Relaxed structures from a DFT study of La on Hf's site in HfO2 (P21/c)

They can include metastable forms and reference structures, such as a clean host or a free molecule. Learned potentials proposed many of the starting structures, and made any amorphous part.

A periodic cell (Hf47LaO96, net moment 1 μB), relaxed in HSE06:
144
Lattice="-4.2489 10.3633 -5.2169 4.2489 10.3633 5.2169 11.0918 -5.1816 -5.2374" pbc="T T T"
Hf 7.795 5.364 -8.921
O 6.296 6.373 -7.811
O 6.658 3.804 -7.729
O 6.693 9.084 -7.637
O 8.481 0.878 -7.057
O 3.422 6.086 -7.07
O 8.573 6.081 -7.04
O 8.497 11.253 -7.043
Hf 5.128 4.958 -6.722
Hf 5.062 10.187 -6.74
Hf 7.318 2.369 -6.323
Hf 2.195 7.559 -6.315
Hf 7.323 7.551 -6.304
O 8.956 -1.717 -6.227
O 3.922 8.629 -6.055
O 3.892 3.464 -6.044
O 9.031 3.468 -6.042
O -1.192 8.635 -6.035
O 9.034 8.654 -6.042
O 10.962 -4.049 -5.394
O 5.716 1.297 -5.356
O 10.868 6.437 -5.352
O 10.825 1.271 -5.347
O 0.626 6.435 -5.334
O 5.73 6.445 -5.303
O 0.612 11.613 -5.327
O 5.73 11.64 -5.334
O 10.851 11.616 -5.35
O 6.217 3.945 -5.116
O 1.117 9.102 -5.121
O 6.204 9.111 -5.087
O 8.014 1.778 -4.416
O 2.932 6.902 -4.434
O 8.054 6.899 -4.429
O -2.177 12.1 -4.402
O 2.901 12.11 -4.393
O 8.033 12.103 -4.415
Hf 9.769 2.798 -4.159
Hf 9.757 8.008 -4.184
La 9.649 -2.486 -4.097
Hf 4.644 2.818 -4.149
Hf -0.44 7.975 -4.142
Hf 4.655 7.988 -4.138
Hf 4.617 13.146 -4.144
Hf -0.463 13.171 -4.13
Hf 9.78 13.156 -4.148
Hf 11.966 0.195 -3.715
Hf 6.841 0.264 -3.699
Hf 1.759 5.39 -3.703
Hf 6.863 5.408 -3.696
Hf 11.997 5.393 -3.725
Hf 1.755 10.569 -3.696
Hf 6.857 10.578 -3.704
Hf 12 10.592 -3.738
Hf 6.814 15.61 -3.601
O 8.552 -0.674 -3.39
O 3.484 4.328 -3.428
O 8.589 4.314 -3.424
O -1.597 9.483 -3.415
O 3.485 9.506 -3.433
O 8.565 9.494 -3.431
O 3.494 14.695 -3.426
O 8.624 14.728 -3.447
O 10.413 6.523 -2.777
O 5.27 1.361 -2.723
O 10.422 1.356 -2.727
O 0.198 6.512 -2.723
O 5.312 6.525 -2.713
O 0.207 11.699 -2.725
O 5.288 11.693 -2.725
O 10.411 11.685 -2.747
O 5.298 16.859 -2.713
O 10.865 9.063 -2.586
O 5.787 -1.333 -2.517
O 0.681 3.836 -2.533
O 5.787 3.863 -2.508
O 10.904 3.852 -2.516
O 0.698 9.016 -2.506
O 5.783 9.03 -2.492
O 0.679 14.211 -2.51
O 5.765 14.179 -2.485
O 2.502 0.86 -1.812
O 7.561 0.897 -1.758
O 2.5 6.044 -1.812
O 12.724 6.046 -1.817
O 7.634 6.062 -1.81
O 2.49 11.207 -1.792
O 7.596 11.23 -1.808
O 2.484 16.396 -1.791
Hf 9.316 4.924 -1.569
Hf 4.216 -0.21 -1.529
Hf -0.883 4.961 -1.546
Hf 4.217 4.973 -1.527
Hf -0.864 10.147 -1.517
Hf 4.213 10.139 -1.527
Hf 9.319 10.176 -1.546
Hf -0.886 15.338 -1.54
Hf 4.19 15.333 -1.512
Hf 11.514 7.611 -1.272
Hf 1.332 2.378 -1.09
Hf 6.401 2.393 -1.086
Hf 11.566 2.371 -1.105
Hf 1.324 7.544 -1.084
Hf 6.448 7.569 -1.082
Hf 1.327 12.738 -1.095
Hf 6.429 12.72 -1.072
Hf 1.327 17.93 -1.084
O 3.074 3.44 -0.823
O 8.144 3.457 -0.815
O 13.276 3.46 -0.819
O 3.052 8.618 -0.819
O 8.16 8.652 -0.81
O 3.059 13.79 -0.833
O 9.935 6.495 -0.175
O 4.883 6.439 -0.112
O 4.868 11.608 -0.114
O 0.296 3.974 0.032
O 5.355 3.939 0.111
O 10.443 3.935 0.099
O 0.254 9.105 0.113
O 5.353 9.102 0.112
O 10.456 9.161 0.057
O 0.256 14.295 0.088
O 5.355 14.291 0.097
O 0.257 19.415 0.126
O 11.803 6.901 0.683
O 2.063 6.891 0.799
O 7.2 6.913 0.809
O 2.059 12.104 0.818
O 7.173 12.092 0.804
O 2.076 17.284 0.797
Hf 3.782 7.974 1.073
Hf 8.918 8.02 1.083
Hf 3.79 13.169 1.079
Hf 6.015 5.403 1.516
Hf 6.001 10.577 1.523
O 2.646 14.724 1.736
O 2.614 4.319 1.798
O 2.619 9.492 1.783
O 7.731 9.506 1.792
O 4.447 6.52 2.491
O 4.439 11.698 2.481
O 4.925 9.026 2.714
Hf 3.365 10.127 3.679

A periodic cell (Hf47LaO96, charge +2, net moment 3 μB), relaxed in HSE06:
144
Lattice="-4.2489 10.3633 -5.2169 4.2489 10.3633 5.2169 11.0918 -5.1816 -5.2374" pbc="T T T"
Hf 7.733 5.391 -8.908
O 6.172 6.531 -7.936
O 6.657 3.859 -7.728
O 6.677 9.053 -7.738
O 8.451 11.263 -7.08
O 8.471 0.869 -7.015
O 3.353 6.032 -7.027
O 8.495 6.055 -7.036
Hf 5.085 4.968 -6.748
Hf 5.088 10.156 -6.74
Hf 7.302 2.392 -6.307
Hf 2.233 7.57 -6.318
Hf 7.308 7.559 -6.323
O 9.04 -1.752 -6.056
O -1.179 8.608 -6.051
O 3.945 8.618 -6.054
O 9.025 8.648 -6.074
O 3.902 3.458 -6.036
O 9.027 3.481 -6.04
O 0.652 11.607 -5.369
O 10.862 -3.923 -5.319
O 5.737 1.262 -5.343
O 10.815 1.274 -5.346
O 0.649 6.431 -5.331
O 5.742 6.433 -5.343
O 10.811 6.399 -5.289
O 5.732 11.628 -5.321
O 10.836 11.67 -5.343
O 6.214 3.931 -5.122
O 1.119 9.091 -5.131
O 6.238 9.113 -5.13
O 8.033 1.754 -4.41
O 2.949 6.919 -4.42
O 8.03 6.928 -4.418
O -2.175 12.11 -4.382
O 8.053 12.088 -4.43
O 2.892 12.097 -4.296
Hf 9.739 2.853 -4.15
Hf 4.698 7.967 -4.154
Hf -0.392 13.068 -4.202
Hf 9.765 -2.376 -4.142
Hf 4.657 2.795 -4.146
Hf -0.484 7.981 -4.141
Hf 9.771 7.974 -4.147
Hf 4.649 13.167 -4.124
Hf 9.771 13.176 -4.141
Hf 6.886 0.221 -3.708
Hf 11.85 0.286 -3.734
Hf 1.784 5.445 -3.667
Hf 6.875 5.397 -3.711
Hf 11.985 5.406 -3.704
Hf 1.796 10.46 -3.731
Hf 6.902 10.574 -3.72
Hf 11.978 10.598 -3.683
Hf 6.905 15.757 -3.723
O 3.573 9.502 -3.459
O 8.623 -0.835 -3.436
O 3.459 4.304 -3.413
O 8.588 4.333 -3.415
O -1.637 9.496 -3.428
O 8.611 9.511 -3.443
O 3.407 14.639 -3.374
O 8.61 14.693 -3.435
O 0.226 11.611 -2.814
O 5.321 1.331 -2.737
O 10.375 1.371 -2.728
O 0.181 6.501 -2.712
O 5.312 6.501 -2.726
O 10.417 6.524 -2.712
O 5.292 11.687 -2.701
O 10.418 11.71 -2.725
O 0.446 14.356 -2.682
O 5.322 16.901 -2.75
O 5.809 -1.338 -2.519
O 0.688 3.844 -2.456
O 5.787 3.835 -2.519
O 10.899 3.861 -2.515
O 0.665 8.98 -2.533
O 5.86 8.989 -2.513
O 10.908 9.028 -2.508
O 5.789 14.226 -2.526
O 7.607 0.847 -1.774
O 2.535 0.882 -1.793
O 7.612 6.023 -1.8
O 12.709 6.011 -1.775
O 2.525 6.1 -1.824
O 7.604 11.218 -1.815
O 2.435 16.326 -1.77
Hf 4.24 -0.224 -1.554
O 2.459 10.793 -1.634
Hf 4.274 15.477 -1.628
Hf -0.918 4.958 -1.52
Hf 4.237 4.965 -1.544
Hf 9.345 4.974 -1.526
Hf 4.389 10.113 -1.527
Hf -0.875 10.166 -1.525
Hf 9.346 10.153 -1.541
Hf -0.946 15.403 -1.461
La 1.451 12.864 -1.152
Hf 6.458 2.384 -1.101
Hf 11.54 2.407 -1.086
Hf 1.265 7.542 -1.099
Hf 6.475 7.526 -1.085
Hf 11.555 7.556 -1.103
Hf 6.449 12.727 -1.095
Hf 1.319 17.94 -1.079
Hf 1.338 2.375 -1.048
O 3.012 8.696 -0.863
O 8.171 3.444 -0.787
O 3.046 3.489 -0.773
O 13.272 3.454 -0.811
O 8.174 8.633 -0.821
O 3.548 13.788 -0.727
O 4.859 6.437 -0.117
O 9.99 6.439 -0.117
O 4.908 11.566 -0.072
O 5.389 3.918 0.062
O 10.471 3.929 0.1
O 0.223 3.953 0.117
O 0.266 9.085 0.105
O 5.354 9.061 0.106
O 10.482 9.12 0.092
O 0.162 14.398 0.138
O 0.249 19.475 0.112
O 5.399 14.236 0.151
O 2.098 6.837 0.768
O 7.193 6.9 0.82
O 12.289 6.932 0.81
O 7.188 12.084 0.8
O 2.057 17.276 0.81
O 2.136 12.094 0.963
Hf 3.786 7.992 1.117
Hf 8.925 8.005 1.051
Hf 3.832 13.118 1.25
Hf 5.968 5.407 1.488
Hf 6.033 10.564 1.539
O 2.452 4.206 1.804
O 2.61 9.467 1.815
O 7.744 9.497 1.787
O 2.623 14.682 1.793
O 4.414 6.559 2.505
O 4.481 11.667 2.566
O 4.934 9.036 2.72
Hf 3.347 10.144 3.719

A periodic cell (Hf47LaO96, charge +1, net moment 2 μB), relaxed in HSE06:
144
Lattice="-4.2489 10.3633 -5.2169 4.2489 10.3633 5.2169 11.0918 -5.1816 -5.2374" pbc="T T T"
Hf 7.728 5.391 -8.92
O 6.165 6.52 -7.945
O 6.649 3.846 -7.732
O 6.642 9.035 -7.734
O 8.451 11.255 -7.056
O 8.466 0.865 -7.024
O 3.35 6.028 -7.03
O 8.483 6.051 -7.041
Hf 5.085 4.966 -6.757
Hf 5.09 10.163 -6.758
Hf 7.306 2.387 -6.313
Hf 2.231 7.575 -6.321
Hf 7.305 7.561 -6.327
O 9.03 -1.748 -6.057
O 3.942 8.618 -6.062
O 9.021 8.632 -6.052
O 3.9 3.456 -6.043
O 9.028 3.468 -6.04
O -1.191 8.619 -6.047
O 10.829 1.251 -5.352
O 0.644 11.605 -5.364
O 10.834 11.66 -5.363
O 10.84 -3.931 -5.327
O 5.732 1.264 -5.347
O 0.648 6.433 -5.337
O 5.737 6.432 -5.35
O 10.802 6.389 -5.28
O 5.725 11.63 -5.327
O 6.211 3.928 -5.124
O 1.113 9.088 -5.13
O 6.234 9.117 -5.133
O 8.034 1.743 -4.417
O 2.942 6.924 -4.422
O 8.022 6.92 -4.415
O -2.181 12.073 -4.414
O 8.04 12.095 -4.426
O 2.886 12.108 -4.29
Hf 4.688 7.976 -4.16
Hf 9.764 7.978 -4.152
Hf -0.474 13.173 -4.152
Hf 9.77 13.164 -4.156
Hf 9.763 -2.372 -4.141
Hf 4.651 2.799 -4.148
Hf 9.756 2.819 -4.149
Hf -0.493 7.982 -4.145
Hf 4.644 13.172 -4.134
Hf 6.876 0.224 -3.706
Hf 11.964 0.218 -3.724
Hf 1.776 5.448 -3.671
Hf 6.875 5.391 -3.714
Hf 11.975 5.401 -3.701
Hf 1.762 10.484 -3.738
Hf 6.897 10.576 -3.726
Hf 11.968 10.591 -3.702
Hf 6.904 15.755 -3.73
O 3.561 9.515 -3.477
O 8.599 -0.841 -3.441
O 3.456 4.313 -3.426
O 8.587 4.313 -3.418
O -1.655 9.479 -3.42
O 8.6 9.509 -3.437
O 3.43 14.663 -3.393
O 8.61 14.692 -3.446
O 0.193 11.629 -2.814
O 5.326 16.906 -2.754
O 5.308 1.335 -2.74
O 10.397 1.348 -2.733
O 0.174 6.502 -2.72
O 5.308 6.503 -2.733
O 10.409 6.519 -2.71
O 5.289 11.691 -2.707
O 10.412 11.701 -2.736
O 0.555 14.345 -2.636
O 5.799 -1.333 -2.517
O 0.682 3.847 -2.463
O 5.776 3.834 -2.516
O 10.896 3.852 -2.52
O 0.651 8.987 -2.537
O 5.85 8.991 -2.522
O 10.9 9.026 -2.509
O 5.794 14.225 -2.53
O 2.525 0.872 -1.811
O 7.597 0.856 -1.779
O 7.607 6.019 -1.804
O 12.695 6.002 -1.767
O 2.512 6.095 -1.822
O 7.597 11.216 -1.814
O 2.459 16.354 -1.784
O 2.445 10.78 -1.638
Hf 4.277 15.48 -1.635
Hf 4.232 -0.214 -1.544
Hf -0.919 4.958 -1.516
Hf 4.224 4.964 -1.544
Hf 9.338 4.965 -1.532
Hf 4.379 10.119 -1.542
Hf -0.885 10.166 -1.528
Hf 9.341 10.152 -1.544
Hf -0.951 15.356 -1.534
Hf 1.334 2.363 -1.052
Hf 6.429 2.379 -1.087
Hf 11.535 2.393 -1.1
Hf 1.253 7.544 -1.096
Hf 6.467 7.525 -1.093
Hf 11.548 7.553 -1.103
Hf 6.444 12.728 -1.1
La 1.45 12.838 -1.142
Hf 1.308 17.933 -1.088
O 3.013 8.696 -0.888
O 8.155 3.445 -0.788
O 13.269 3.446 -0.823
O 3.04 3.471 -0.807
O 8.169 8.633 -0.829
O 3.542 13.795 -0.731
O 4.855 6.445 -0.129
O 9.982 6.436 -0.121
O 4.9 11.571 -0.081
O 0.224 3.926 0.113
O 5.36 3.93 0.068
O 10.466 3.929 0.091
O 0.258 9.084 0.101
O 5.349 9.067 0.092
O 10.472 9.121 0.09
O 5.396 14.24 0.145
O 0.159 14.384 0.137
O 0.244 19.472 0.105
O 2.075 6.908 0.764
O 7.19 6.907 0.807
O 12.28 6.934 0.809
O 7.18 12.088 0.796
O 2.054 17.267 0.799
Hf 8.916 8.006 1.048
O 2.133 12.092 0.984
Hf 3.779 7.994 1.108
Hf 3.828 13.122 1.249
Hf 5.965 5.407 1.487
Hf 6.028 10.562 1.532
O 2.529 4.288 1.796
O 2.613 9.484 1.806
O 7.74 9.498 1.779
O 2.619 14.682 1.787
O 4.429 6.568 2.488
O 4.475 11.67 2.561
O 4.929 9.041 2.715
Hf 3.34 10.141 3.715

A periodic cell (Hf47LaO96, net moment 1 μB), relaxed in HSE06:
144
Lattice="-4.2489 10.3633 -5.2169 4.2489 10.3633 5.2169 11.0918 -5.1816 -5.2374" pbc="T T T"
Hf 7.731 5.388 -8.914
O 6.166 6.515 -7.944
O 6.647 3.844 -7.728
O 6.638 9.028 -7.728
O 8.475 0.871 -7.02
O 3.351 6.031 -7.028
O 8.48 6.044 -7.035
O 8.442 11.243 -7.039
Hf 5.079 4.96 -6.752
Hf 5.091 10.157 -6.758
Hf 7.312 2.39 -6.31
Hf 2.228 7.581 -6.31
Hf 7.308 7.556 -6.324
O 9.035 -1.741 -6.055
O 3.944 8.617 -6.061
O 9.022 8.627 -6.052
O 3.894 3.45 -6.046
O 9.031 3.473 -6.036
O -1.188 8.623 -6.038
O 10.84 1.258 -5.35
O 0.641 11.615 -5.367
O 10.837 11.675 -5.363
O 10.838 -3.931 -5.325
O 5.741 1.261 -5.349
O 0.651 6.428 -5.336
O 5.739 6.424 -5.348
O 10.799 6.389 -5.269
O 5.728 11.624 -5.332
O 6.211 3.924 -5.125
O 1.115 9.086 -5.12
O 6.233 9.113 -5.127
O 8.042 1.745 -4.418
O 2.95 6.906 -4.422
O 8.021 6.923 -4.414
O -2.189 12.072 -4.412
O 2.923 12.097 -4.398
O 8.037 12.092 -4.419
Hf 4.646 2.794 -4.155
Hf 9.77 2.819 -4.153
Hf 4.693 7.97 -4.151
Hf -0.478 13.175 -4.15
Hf 9.767 13.159 -4.153
Hf 9.768 -2.375 -4.142
Hf -0.472 7.992 -4.132
Hf 9.762 7.985 -4.147
Hf 4.65 13.167 -4.138
Hf 6.881 0.224 -3.71
Hf 11.958 0.216 -3.72
Hf 1.778 5.44 -3.668
Hf 6.877 5.391 -3.71
Hf 11.977 5.402 -3.691
Hf 1.784 10.54 -3.714
Hf 6.878 10.573 -3.708
Hf 11.978 10.599 -3.699
Hf 6.904 15.757 -3.725
O 3.533 9.466 -3.479
O 8.604 -0.844 -3.445
O 3.46 4.301 -3.427
O 8.594 4.319 -3.424
O -1.652 9.473 -3.41
O 8.592 9.503 -3.425
O 3.423 14.64 -3.384
O 8.61 14.694 -3.446
O 0.152 11.643 -2.817
O 5.329 16.91 -2.752
O 5.311 1.333 -2.745
O 10.396 1.347 -2.731
O 0.19 6.511 -2.721
O 5.307 6.5 -2.729
O 10.413 6.527 -2.704
O 5.307 11.696 -2.72
O 10.418 11.701 -2.734
O 0.55 14.353 -2.642
O 5.806 -1.33 -2.512
O 0.68 3.84 -2.46
O 5.782 3.838 -2.524
O 10.896 3.851 -2.514
O 0.672 9.008 -2.51
O 5.824 9.002 -2.514
O 10.904 9.029 -2.501
O 5.796 14.231 -2.524
O 2.529 0.869 -1.806
O 7.609 0.858 -1.804
O 2.505 6.049 -1.813
O 7.61 6.035 -1.809
O 12.696 6.002 -1.756
O 2.542 11.037 -1.847
O 7.612 11.221 -1.812
O 2.47 16.361 -1.79
Hf 4.28 15.479 -1.636
Hf 4.237 -0.215 -1.533
Hf -0.903 4.97 -1.512
Hf 4.231 4.955 -1.541
Hf 9.335 4.973 -1.534
Hf 4.253 10.099 -1.538
Hf 9.342 10.149 -1.543
Hf -0.872 10.168 -1.522
Hf -0.949 15.363 -1.532
Hf 1.337 2.355 -1.053
Hf 6.439 2.375 -1.099
Hf 11.534 2.388 -1.095
Hf 6.45 7.545 -1.088
Hf 1.325 7.565 -1.078
Hf 11.553 7.557 -1.099
Hf 6.425 12.706 -1.103
La 1.446 12.849 -1.14
Hf 1.314 17.933 -1.089
O 13.267 3.443 -0.817
O 3.04 3.464 -0.808
O 8.162 3.461 -0.802
O 3.08 8.585 -0.821
O 8.17 8.635 -0.824
O 3.54 13.826 -0.703
O 4.877 6.419 -0.121
O 9.988 6.436 -0.117
O 4.887 11.566 -0.077
O 0.226 3.926 0.115
O 5.364 3.918 0.066
O 10.468 3.928 0.097
O 0.269 9.092 0.11
O 5.378 9.067 0.119
O 10.475 9.118 0.094
O 0.243 19.474 0.113
O 5.409 14.231 0.155
O 0.133 14.412 0.157
O 2.063 6.895 0.805
O 7.202 6.899 0.807
O 12.283 6.936 0.813
O 7.183 12.074 0.79
O 2.067 17.267 0.799
O 2.138 12.08 0.99
Hf 3.776 7.994 1.086
Hf 8.914 8.007 1.052
Hf 3.829 13.115 1.252
Hf 5.966 5.405 1.485
Hf 6.024 10.55 1.526
O 2.521 4.282 1.803
O 2.613 9.485 1.82
O 7.747 9.496 1.788
O 2.619 14.68 1.797
O 4.436 6.56 2.492
O 4.478 11.663 2.566
O 4.932 9.042 2.727
Hf 3.343 10.134 3.718

A periodic cell (Hf47LaO96, charge -1), relaxed in HSE06:
144
Lattice="-4.2489 10.3633 -5.2169 4.2489 10.3633 5.2169 11.0918 -5.1816 -5.2374" pbc="T T T"
Hf 7.793 5.358 -8.92
O 6.304 6.367 -7.804
O 6.658 3.801 -7.732
O 6.724 9.11 -7.607
O 8.482 0.887 -7.057
O 3.39 6.068 -7.062
O 8.508 11.267 -7.051
O 8.581 6.085 -7.038
Hf 5.098 4.957 -6.745
Hf 5.065 10.187 -6.737
Hf 7.31 2.368 -6.32
Hf 7.328 7.55 -6.292
Hf 2.198 7.554 -6.325
O 8.954 -1.701 -6.23
O 3.923 8.627 -6.059
O 3.894 3.451 -6.041
O 9.025 3.469 -6.045
O -1.198 8.634 -6.033
O 9.041 8.652 -6.026
O 5.718 1.273 -5.352
O 10.816 1.279 -5.347
O 0.624 6.434 -5.343
O 5.724 6.445 -5.307
O 10.866 6.436 -5.341
O 0.612 11.611 -5.326
O 5.729 11.638 -5.335
O 10.854 11.603 -5.345
O 6.204 3.937 -5.124
O 1.113 9.102 -5.122
O 6.202 9.108 -5.08
O 8.004 1.782 -4.41
O 2.923 6.907 -4.432
O 8.051 6.903 -4.419
O -2.177 12.103 -4.4
O 2.902 12.114 -4.387
O 8.039 12.083 -4.431
Hf 4.641 2.81 -4.153
Hf 9.757 2.812 -4.152
Hf 9.77 8.001 -4.155
La 9.726 -2.453 -4.103
Hf -0.444 7.972 -4.146
Hf 4.649 7.986 -4.141
Hf -0.464 13.169 -4.128
Hf 4.633 13.163 -4.143
Hf 9.765 13.162 -4.142
Hf 6.843 0.248 -3.691
Hf 11.974 0.212 -3.715
Hf 1.755 5.389 -3.711
Hf 6.853 5.402 -3.704
Hf 11.991 5.395 -3.712
Hf 1.754 10.574 -3.702
Hf 6.86 10.577 -3.706
Hf 11.993 10.581 -3.722
Hf 6.821 15.72 -3.711
O 8.566 -0.658 -3.384
O 3.478 4.323 -3.435
O 8.579 4.329 -3.44
O -1.597 9.482 -3.414
O 3.481 9.508 -3.438
O 8.568 9.488 -3.429
O 3.484 14.7 -3.434
O 8.6 14.694 -3.437
O 10.414 6.517 -2.752
O 5.271 1.354 -2.723
O 10.423 1.366 -2.725
O 0.198 6.513 -2.73
O 5.281 6.523 -2.722
O 0.206 11.699 -2.722
O 5.289 11.69 -2.733
O 10.404 11.681 -2.741
O 5.294 16.87 -2.724
O 5.786 -1.339 -2.518
O 0.682 3.829 -2.549
O 5.778 3.856 -2.511
O 10.895 3.861 -2.517
O 0.695 9.016 -2.506
O 5.774 9.027 -2.494
O 10.867 9.041 -2.55
O 0.674 14.21 -2.5
O 5.764 14.189 -2.508
O 2.512 0.859 -1.821
O 2.49 6.035 -1.814
O 7.575 6.043 -1.819
O 12.733 6.035 -1.829
O 2.486 11.206 -1.794
O 7.6 11.231 -1.817
O 2.488 16.395 -1.794
O 7.556 0.891 -1.749
Hf 4.221 -0.221 -1.539
Hf -0.888 4.953 -1.549
Hf 4.213 4.971 -1.533
Hf 9.301 4.96 -1.544
Hf -0.864 10.145 -1.513
Hf 4.21 10.142 -1.53
Hf 9.323 10.155 -1.544
Hf -0.893 15.335 -1.53
Hf 4.209 15.326 -1.531
Hf 11.508 7.549 -1.158
Hf 1.343 2.376 -1.106
Hf 6.405 2.394 -1.081
Hf 11.557 2.382 -1.108
Hf 1.317 7.543 -1.087
Hf 6.428 7.562 -1.091
Hf 1.326 12.738 -1.09
Hf 6.428 12.731 -1.098
Hf 1.324 17.919 -1.081
O 3.085 3.428 -0.83
O 8.139 3.459 -0.811
O 13.276 3.46 -0.82
O 3.047 8.618 -0.824
O 8.137 8.65 -0.822
O 3.061 13.791 -0.842
O -0.101 1.125 -0.173
O 9.829 6.426 -0.17
O 4.859 6.435 -0.117
O 4.87 11.613 -0.128
O 0.35 4.005 0.003
O 5.351 3.939 0.114
O 10.456 3.916 0.089
O 0.251 9.105 0.113
O 5.34 9.107 0.108
O 10.448 9.126 0.078
O 0.259 14.284 0.106
O 5.357 14.291 0.085
O 0.254 19.408 0.13
O 12.04 6.869 0.701
O 2.063 6.896 0.794
O 7.149 6.93 0.812
O 2.067 12.096 0.81
O 7.169 12.09 0.795
O 2.073 17.277 0.8
Hf 3.783 7.976 1.073
Hf 8.905 7.977 1.054
Hf 3.792 13.167 1.07
Hf 6.004 5.403 1.519
Hf 6.01 10.574 1.513
O 2.651 14.726 1.728
O 2.619 4.323 1.798
O 2.617 9.487 1.781
O 7.731 9.496 1.786
O 4.441 6.519 2.494
O 4.445 11.693 2.468
O 4.927 9.021 2.715
Hf 3.367 10.124 3.678
